Relaxed structures from a DFT study of CH2CHCHCH2 adsorbed on N/Ti-terminated TiN(100)

They can include metastable forms and reference structures, such as a clean host or a free molecule. Learned potentials proposed many of the starting structures, and made any amorphous part.

A slab (C4H6N48Ti48), relaxed in rev-vdW-DF2 with the first 48 atoms held:
106
Lattice="10.7848 0 0 -4.148 9.9552 0 0 0 22.5" pbc="T T F"
N 0.01 0 6
Ti 2.084 0.415 6
N 4.158 0.83 6
Ti 6.232 1.244 6
N 8.306 1.659 6
Ti -0.405 2.074 6
N 1.669 2.489 6
Ti 3.743 2.904 6
N 5.817 3.318 6
Ti 7.891 3.733 6
N -0.82 4.148 6
Ti 1.254 4.563 6
N 3.328 4.978 6
Ti 5.402 5.392 6
N 7.476 5.807 6
Ti -1.234 6.222 6
N 0.84 6.637 6
Ti 2.914 7.052 6
N 4.988 7.466 6
Ti 7.062 7.881 6
N -1.649 8.296 6
Ti 0.425 8.711 6
N 2.499 9.126 6
Ti 4.573 9.54 6
Ti 0.01 0 8.115
N 2.084 0.415 8.115
Ti 4.158 0.83 8.115
N 6.232 1.244 8.115
Ti 8.306 1.659 8.115
N -0.405 2.074 8.115
Ti 1.669 2.489 8.115
N 3.743 2.904 8.115
Ti 5.817 3.318 8.115
N 7.891 3.733 8.115
Ti -0.82 4.148 8.115
N 1.254 4.563 8.115
Ti 3.328 4.978 8.115
N 5.402 5.392 8.115
Ti 7.476 5.807 8.115
N -1.234 6.222 8.115
Ti 0.84 6.637 8.115
N 2.914 7.052 8.115
Ti 4.988 7.466 8.115
N 7.062 7.881 8.115
Ti -1.649 8.296 8.115
N 0.425 8.711 8.115
Ti 2.499 9.126 8.115
N 4.573 9.54 8.115
Ti 2.08 0.417 10.22
N 4.157 0.831 10.244
Ti 6.228 1.268 10.236
N 8.304 1.665 10.243
Ti -0.408 2.076 10.222
N 1.673 2.491 10.243
Ti 3.761 2.911 10.231
Ti 7.869 3.748 10.23
N -0.826 4.147 10.243
Ti 1.252 4.561 10.214
N 3.332 4.979 10.24
Ti -1.258 6.217 10.237
N 0.835 6.636 10.238
Ti 2.916 7.05 10.21
N 4.988 7.463 10.24
Ti 7.061 7.862 10.231
N -1.651 8.296 10.244
Ti 0.427 8.71 10.216
N 2.498 9.13 10.238
Ti 4.573 9.543 10.214
N -4.139 9.951 10.243
N 5.818 3.318 10.255
Ti 5.431 5.373 10.258
N 7.477 5.806 10.255
Ti 0.008 0.003 12.235
Ti 4.154 0.828 12.235
Ti 8.308 1.655 12.231
Ti 1.666 2.489 12.235
Ti -0.815 4.147 12.231
Ti 3.32 4.983 12.227
Ti 0.836 6.638 12.228
Ti 4.979 7.472 12.227
Ti -1.649 8.3 12.235
Ti 2.496 9.128 12.228
N 7.901 3.727 12.35
N 5.345 5.43 12.33
N 2.082 0.416 12.388
N 6.232 1.215 12.363
N -0.404 2.074 12.39
N 3.738 2.902 12.397
Ti 5.832 3.316 12.358
N 1.251 4.564 12.384
Ti 7.485 5.795 12.358
N -1.207 6.233 12.362
N 2.908 7.055 12.381
N 7.061 7.886 12.397
N 0.423 8.712 12.384
N 4.57 9.543 12.384
H 7.378 2.64 14.94
C 6.318 2.894 14.867
C 5.89 4.197 14.863
H 4.81 4.366 14.934
H 8.703 4.626 14.939
C 6.695 5.404 14.863
C 8.063 5.508 14.865
H 6.125 6.336 14.934
H 5.609 2.08 15.017
H -2.242 6.474 15.015

A slab (C4H6N48Ti48), relaxed in rev-vdW-DF2 with the first 48 atoms held:
106
Lattice="10.7848 0 0 -4.148 9.9552 0 0 0 22.5" pbc="T T F"
N 0.01 0 6
Ti 2.084 0.415 6
N 4.158 0.83 6
Ti 6.232 1.244 6
N 8.306 1.659 6
Ti -0.405 2.074 6
N 1.669 2.489 6
Ti 3.743 2.904 6
N 5.817 3.318 6
Ti 7.891 3.733 6
N -0.82 4.148 6
Ti 1.254 4.563 6
N 3.328 4.978 6
Ti 5.402 5.392 6
N 7.476 5.807 6
Ti -1.234 6.222 6
N 0.84 6.637 6
Ti 2.914 7.052 6
N 4.988 7.466 6
Ti 7.062 7.881 6
N -1.649 8.296 6
Ti 0.425 8.711 6
N 2.499 9.126 6
Ti 4.573 9.54 6
Ti 0.01 0 8.115
N 2.084 0.415 8.115
Ti 4.158 0.83 8.115
N 6.232 1.244 8.115
Ti 8.306 1.659 8.115
N -0.405 2.074 8.115
Ti 1.669 2.489 8.115
N 3.743 2.904 8.115
Ti 5.817 3.318 8.115
N 7.891 3.733 8.115
Ti -0.82 4.148 8.115
N 1.254 4.563 8.115
Ti 3.328 4.978 8.115
N 5.402 5.392 8.115
Ti 7.476 5.807 8.115
N -1.234 6.222 8.115
Ti 0.84 6.637 8.115
N 2.914 7.052 8.115
Ti 4.988 7.466 8.115
N 7.062 7.881 8.115
Ti -1.649 8.296 8.115
N 0.425 8.711 8.115
Ti 2.499 9.126 8.115
N 4.573 9.54 8.115
N 0.014 0.004 10.248
Ti 2.084 0.385 10.225
N 4.157 0.827 10.246
Ti 6.235 1.249 10.222
N 8.308 1.659 10.248
Ti -0.41 2.092 10.227
N 1.667 2.487 10.248
Ti 3.739 2.909 10.219
N 5.823 3.321 10.243
Ti 7.923 3.734 10.227
Ti 1.222 4.577 10.23
N 3.319 4.978 10.243
Ti 5.396 5.389 10.217
N 7.477 5.807 10.244
Ti -1.219 6.228 10.22
Ti 2.892 7.043 10.227
N 4.99 7.466 10.244
Ti 7.097 7.891 10.226
Ti 0.393 8.687 10.231
N 2.495 9.124 10.247
Ti 4.585 9.545 10.223
N -0.82 4.151 10.25
N 0.837 6.638 10.256
N -1.648 8.291 10.252
Ti 4.155 0.829 12.236
Ti 8.311 1.664 12.244
Ti 1.666 2.495 12.235
Ti 5.813 3.318 12.232
Ti 3.332 4.98 12.233
Ti 7.471 5.806 12.23
Ti 4.983 7.463 12.23
Ti 2.504 9.128 12.232
Ti -4.131 9.945 12.242
N 1.273 4.546 12.343
N -1.255 6.216 12.261
Ti 0.833 6.636 12.334
N 0.438 8.735 12.345
N 2.086 0.414 12.385
N 6.233 1.246 12.385
N -0.402 2.075 12.387
N 3.743 2.903 12.383
N 7.882 3.733 12.377
N 5.402 5.393 12.38
N 2.913 7.053 12.395
N 7.052 7.877 12.375
N 4.574 9.541 12.384
Ti -0.821 4.165 12.458
Ti -1.641 8.28 12.457
C -0.757 4.68 14.645
C -1.383 7.824 14.643
C 0.177 5.795 14.8
C -0.093 7.153 14.799
H -2.246 7.211 14.948
H -1.789 4.917 14.951
H 1.222 5.522 14.996
H 0.768 7.805 14.992
H -0.419 3.766 15.158
H -1.421 8.799 15.156

A slab (C4H6N48Ti48), relaxed in rev-vdW-DF2 with the first 48 atoms held:
106
Lattice="10.7848 0 0 -4.148 9.9552 0 0 0 22.5" pbc="T T F"
N 0.01 0 6
Ti 2.084 0.415 6
N 4.158 0.83 6
Ti 6.232 1.244 6
N 8.306 1.659 6
Ti -0.405 2.074 6
N 1.669 2.489 6
Ti 3.743 2.904 6
N 5.817 3.318 6
Ti 7.891 3.733 6
N -0.82 4.148 6
Ti 1.254 4.563 6
N 3.328 4.978 6
Ti 5.402 5.392 6
N 7.476 5.807 6
Ti -1.234 6.222 6
N 0.84 6.637 6
Ti 2.914 7.052 6
N 4.988 7.466 6
Ti 7.062 7.881 6
N -1.649 8.296 6
Ti 0.425 8.711 6
N 2.499 9.126 6
Ti 4.573 9.54 6
Ti 0.01 0 8.115
N 2.084 0.415 8.115
Ti 4.158 0.83 8.115
N 6.232 1.244 8.115
Ti 8.306 1.659 8.115
N -0.405 2.074 8.115
Ti 1.669 2.489 8.115
N 3.743 2.904 8.115
Ti 5.817 3.318 8.115
N 7.891 3.733 8.115
Ti -0.82 4.148 8.115
N 1.254 4.563 8.115
Ti 3.328 4.978 8.115
N 5.402 5.392 8.115
Ti 7.476 5.807 8.115
N -1.234 6.222 8.115
Ti 0.84 6.637 8.115
N 2.914 7.052 8.115
Ti 4.988 7.466 8.115
N 7.062 7.881 8.115
Ti -1.649 8.296 8.115
N 0.425 8.711 8.115
Ti 2.499 9.126 8.115
N 4.573 9.54 8.115
N 0.005 0.002 10.241
Ti 2.073 0.406 10.212
N 4.161 0.831 10.243
Ti 6.257 1.273 10.239
Ti -0.435 2.062 10.228
N 1.669 2.489 10.237
Ti 3.774 2.916 10.229
Ti 7.867 3.705 10.239
N -0.822 4.147 10.243
Ti 1.266 4.571 10.212
N 3.334 4.976 10.241
Ti 5.404 5.364 10.233
N 7.476 5.805 10.245
Ti -1.228 6.228 10.22
N 0.841 6.637 10.239
Ti 2.913 7.04 10.219
N 4.988 7.466 10.247
Ti 7.063 7.892 10.219
N -1.65 8.296 10.239
Ti 0.419 8.705 10.22
N 2.499 9.128 10.245
Ti 4.572 9.569 10.233
N 8.303 1.661 10.258
N 5.82 3.317 10.259
Ti 0.013 0 12.233
Ti 4.152 0.828 12.227
Ti 1.669 2.489 12.22
Ti -0.813 4.15 12.227
Ti 3.327 4.978 12.233
Ti 7.481 5.818 12.23
Ti 0.84 6.636 12.234
Ti 4.988 7.466 12.235
Ti -1.649 8.296 12.234
Ti 2.494 9.115 12.23
N 6.201 1.218 12.345
N -0.368 2.079 12.345
N 3.708 2.899 12.345
N 7.923 3.76 12.345
N 2.084 0.415 12.383
Ti 8.301 1.671 12.371
Ti 5.824 3.306 12.371
N 1.255 4.563 12.383
N 5.407 5.399 12.394
N -1.233 6.225 12.388
N 2.915 7.051 12.387
N 7.061 7.882 12.387
N 0.424 8.708 12.388
N 4.569 9.534 12.394
H 6.98 0.935 14.929
C 7.488 1.903 14.872
C 8.862 1.931 14.851
H 4.726 2.104 14.949
H 9.407 2.872 14.946
C 5.272 3.044 14.853
C 6.646 3.07 14.873
H 7.155 4.037 14.931
H 9.443 1.018 14.983
H 4.694 3.958 14.987

A slab (C4H6N48Ti48), relaxed in rev-vdW-DF2 with the first 48 atoms held:
106
Lattice="10.7848 0 0 -4.148 9.9552 0 0 0 22.5" pbc="T T F"
N 0.01 0 6
Ti 2.084 0.415 6
N 4.158 0.83 6
Ti 6.232 1.244 6
N 8.306 1.659 6
Ti -0.405 2.074 6
N 1.669 2.489 6
Ti 3.743 2.904 6
N 5.817 3.318 6
Ti 7.891 3.733 6
N -0.82 4.148 6
Ti 1.254 4.563 6
N 3.328 4.978 6
Ti 5.402 5.392 6
N 7.476 5.807 6
Ti -1.234 6.222 6
N 0.84 6.637 6
Ti 2.914 7.052 6
N 4.988 7.466 6
Ti 7.062 7.881 6
N -1.649 8.296 6
Ti 0.425 8.711 6
N 2.499 9.126 6
Ti 4.573 9.54 6
Ti 0.01 0 8.115
N 2.084 0.415 8.115
Ti 4.158 0.83 8.115
N 6.232 1.244 8.115
Ti 8.306 1.659 8.115
N -0.405 2.074 8.115
Ti 1.669 2.489 8.115
N 3.743 2.904 8.115
Ti 5.817 3.318 8.115
N 7.891 3.733 8.115
Ti -0.82 4.148 8.115
N 1.254 4.563 8.115
Ti 3.328 4.978 8.115
N 5.402 5.392 8.115
Ti 7.476 5.807 8.115
N -1.234 6.222 8.115
Ti 0.84 6.637 8.115
N 2.914 7.052 8.115
Ti 4.988 7.466 8.115
N 7.062 7.881 8.115
Ti -1.649 8.296 8.115
N 0.425 8.711 8.115
Ti 2.499 9.126 8.115
N 4.573 9.54 8.115
Ti 2.09 0.421 10.22
N 4.159 0.83 10.239
Ti 6.231 1.233 10.219
N 8.306 1.659 10.246
Ti -0.404 2.085 10.219
N 1.668 2.489 10.239
Ti 3.738 2.897 10.22
N 5.817 3.321 10.245
Ti 7.89 3.762 10.232
N -0.825 4.15 10.241
Ti 1.243 4.554 10.212
N 3.332 4.979 10.243
Ti 5.427 5.421 10.239
Ti -1.265 6.21 10.229
N 0.84 6.637 10.237
Ti 2.945 7.064 10.229
Ti 7.037 7.853 10.239
N -1.652 8.295 10.243
Ti 0.436 8.719 10.212
N 2.504 9.124 10.241
Ti 4.574 9.512 10.233
N -4.138 9.953 10.245
N 7.474 5.809 10.258
N 4.99 7.465 10.258
Ti 0.015 0.011 12.23
Ti 4.158 0.829 12.234
Ti 8.306 1.659 12.234
Ti 1.669 2.489 12.234
Ti 5.813 3.308 12.23
Ti -0.818 4.148 12.233
Ti 3.322 4.975 12.227
Ti 0.84 6.637 12.22
Ti -1.643 8.298 12.227
Ti 2.497 9.126 12.233
N 5.371 5.366 12.345
N -1.198 6.227 12.345
N 2.878 7.047 12.346
N 7.093 7.907 12.345
N 2.086 0.418 12.388
N 6.233 1.244 12.387
N -0.406 2.075 12.387
N 3.742 2.901 12.388
N 7.887 3.727 12.394
N 1.254 4.562 12.383
Ti 7.471 5.818 12.371
Ti 4.994 7.455 12.371
N 0.426 8.711 12.383
N 4.577 9.547 12.394
H 6.139 5.086 14.932
C 6.654 6.051 14.873
C 8.028 6.069 14.852
H -2.205 7.006 14.947
C 4.445 7.205 14.855
C 5.819 7.223 14.872
H 6.334 8.187 14.926
H 8.601 5.152 14.985
H 3.893 6.268 14.953
H 3.872 8.123 14.987
